Relaxed crystal structures

LiAuGa2O4 (P-3m1), relaxed in r2SCAN:
{"group": "P-3m1", "cell": {"a": 2.956, "c": 10.985}, "sites": [["Au", "1a", 0, 0, 0], ["Li", "1b", 0, 0, 0.5], ["Ga", "2d", "1/3", "2/3", 0.2821], ["O", "2c", 0, 0, 0.1913], ["O", "2d", "2/3", "1/3", 0.3797]]}

Li3Ag2AuGa6O12 (P-31m), relaxed in r2SCAN:
{"group": "P-31m", "cell": {"a": 5.107, "c": 11.012}, "sites": [["Au", "1a", 0, 0, 0], ["Ag", "2c", "1/3", "2/3", 0], ["Li", "1b", 0, 0, 0.5], ["Li", "2d", "1/3", "2/3", 0.5], ["Ga", "6k", 0.3351, 0, 0.2826], ["O", "2e", 0, 0, 0.187], ["O", "4h", "1/3", "2/3", 0.1933], ["O", "6k", 0.6702, 0, 0.38]]}

Li3AgAu2Ga6O12 (P-31m), relaxed in r2SCAN:
{"group": "P-31m", "cell": {"a": 5.114, "c": 10.999}, "sites": [["Ag", "1a", 0, 0, 0], ["Au", "2c", "1/3", "2/3", 0], ["Li", "1b", 0, 0, 0.5], ["Li", "2d", "1/3", "2/3", 0.5], ["Ga", "6k", 0.3319, 0, 0.2824], ["O", "2e", 0, 0, 0.1956], ["O", "4h", "1/3", "2/3", 0.189], ["O", "6k", 0.6628, 0, 0.3798]]}

LiAg2GaAl2O6 (R-3m), relaxed in r2SCAN:
{"group": "R-3m", "cell": {"a": 2.888, "c": 51.29}, "sites": [["Ga", "3a", 0, 0, 0], ["Li", "3b", 0, 0, 0.5], ["Ag", "6c", 0, 0, 0.3946], ["Al", "6c", 0, 0, 0.2125], ["O", "6c", 0, 0, 0.3535], ["O", "6c", 0, 0, 0.4358], ["O", "6c", 0, 0, 0.1405]]}

Ag2AuSc2GaO6 (P-3m1), relaxed in r2SCAN:
{"group": "P-3m1", "cell": {"a": 3.139, "c": 18.549}, "sites": [["Ga", "1a", 0, 0, 0], ["Au", "1b", 0, 0, 0.5], ["Ag", "2d", "1/3", "2/3", 0.1643], ["Sc", "2d", "2/3", "1/3", 0.3331], ["O", "2d", "1/3", "2/3", 0.0513], ["O", "2d", "1/3", "2/3", 0.2763], ["O", "2c", 0, 0, 0.3892]]}

Li2AgAuGa4O8 (P2/m), relaxed in r2SCAN:
{"group": "P2/m", "cell": {"a": 5.108, "b": 2.952, "c": 11.005, "beta": 89.98}, "sites": [["Au", "1a", 0, 0, 0], ["Ag", "1e", 0.5, 0.5, 0], ["Li", "1c", 0, 0, 0.5], ["Li", "1h", 0.5, 0.5, 0.5], ["Ga", "2m", 0.335, 0, 0.2823], ["Ga", "2n", 0.832, 0.5, 0.2828], ["O", "2m", -0.0004, 0, 0.1882], ["O", "2n", 0.5007, 0.5, 0.1942], ["O", "2m", 0.6694, 0, 0.3812], ["O", "2n", 0.1639, 0.5, 0.3787]]}

Li3Ag2AuGa6O12 (C2/m), relaxed in r2SCAN:
{"group": "C2/m", "cell": {"a": 15.317, "b": 2.95, "c": 11.012, "beta": 89.98}, "sites": [["Au", "2a", 0, 0, 0], ["Ag", "4i", 0.333, 0, 0.0004], ["Li", "2c", 0, 0, 0.5], ["Li", "4i", 0.3326, 0, 0.5002], ["Ga", "4i", 0.1119, 0, 0.2819], ["Ga", "4i", 0.4439, 0, 0.2822], ["Ga", "4i", 0.7778, 0, 0.2836], ["O", "4i", -0.0001, 0, 0.1875], ["O", "4i", 0.333, 0, 0.1933], ["O", "4i", 0.6672, 0, 0.1926], ["O", "4i", 0.222, 0, 0.3819], ["O", "4i", 0.5546, 0, 0.3777], ["O", "4i", 0.8901, 0, 0.3803]]}

Li3Ag2AuSc2Ga4O12 (C2/m), relaxed in r2SCAN:
{"group": "C2/m", "cell": {"a": 15.696, "b": 3.017, "c": 11.043, "beta": 89.54}, "sites": [["Au", "2a", 0, 0, 0], ["Ag", "4i", 0.3354, 0, 0.0018], ["Li", "2c", 0, 0, 0.5], ["Li", "4i", 0.3444, 0, 0.5097], ["Ga", "4i", 0.108, 0, 0.2773], ["Ga", "4i", 0.4449, 0, 0.2825], ["Sc", "4i", 0.7762, 0, 0.2857], ["O", "4i", -0.0014, 0, 0.1874], ["O", "4i", 0.338, 0, 0.1923], ["O", "4i", 0.6609, 0, 0.1888], ["O", "4i", 0.2133, 0, 0.3829], ["O", "4i", 0.553, 0, 0.3743], ["O", "4i", 0.8943, 0, 0.3834]]}

Li3Ag2AuGa4Al2O12 (C2/m), relaxed in r2SCAN:
{"group": "C2/m", "cell": {"a": 15.153, "b": 2.913, "c": 10.967, "beta": 89.95}, "sites": [["Au", "2a", 0, 0, 0], ["Ag", "4i", 0.3323, 0, 0.0008], ["Li", "2c", 0, 0, 0.5], ["Li", "4i", 0.3304, 0, 0.4995], ["Ga", "4i", 0.113, 0, 0.2824], ["Ga", "4i", 0.4422, 0, 0.2821], ["Al", "4i", 0.7778, 0, 0.2834], ["O", "4i", -0.0001, 0, 0.1876], ["O", "4i", 0.3294, 0, 0.1955], ["O", "4i", 0.6707, 0, 0.1942], ["O", "4i", 0.2255, 0, 0.3788], ["O", "4i", 0.5543, 0, 0.3789], ["O", "4i", 0.8857, 0, 0.3784]]}

Li3Ag2AuGa4Al2O12 (C2/m), relaxed in r2SCAN:
{"group": "C2/m", "cell": {"a": 5.047, "b": 8.746, "c": 10.962, "beta": 90.24}, "sites": [["Au", "2a", 0, 0, 0], ["Ag", "4g", 0, 0.334, 0], ["Li", "2c", 0, 0, 0.5], ["Li", "4h", 0, 0.335, 0.5], ["Al", "4i", 0.334, 0, 0.2835], ["Ga", "8j", 0.331, 0.3324, 0.2822], ["O", "4i", 0.009, 0, 0.1883], ["O", "8j", -0.0072, 0.3384, 0.1944], ["O", "4i", 0.6589, 0, 0.3786], ["O", "8j", 0.6688, 0.3401, 0.3787]]}

Li3Ag2AuGa4Al2O12 (Cmcm), relaxed in r2SCAN:
{"group": "Cmcm", "cell": {"a": 8.746, "b": 5.047, "c": 21.926}, "sites": [["Li", "4a", 0, 0, 0], ["Li", "8e", 0.3351, 0, 0], ["Au", "4c", 0, 0.0068, 0.25], ["Ag", "8g", 0.334, 0.0037, 0.25], ["Al", "8f", 0, 0.3362, 0.1082], ["Ga", "16h", 0.3324, 0.3332, 0.1089], ["O", "8f", 0, 0.0116, 0.1559], ["O", "16h", 0.3384, -0.004, 0.1528], ["O", "8f", 0, 0.6602, 0.0607], ["O", "16h", 0.3401, 0.6702, 0.0607]]}
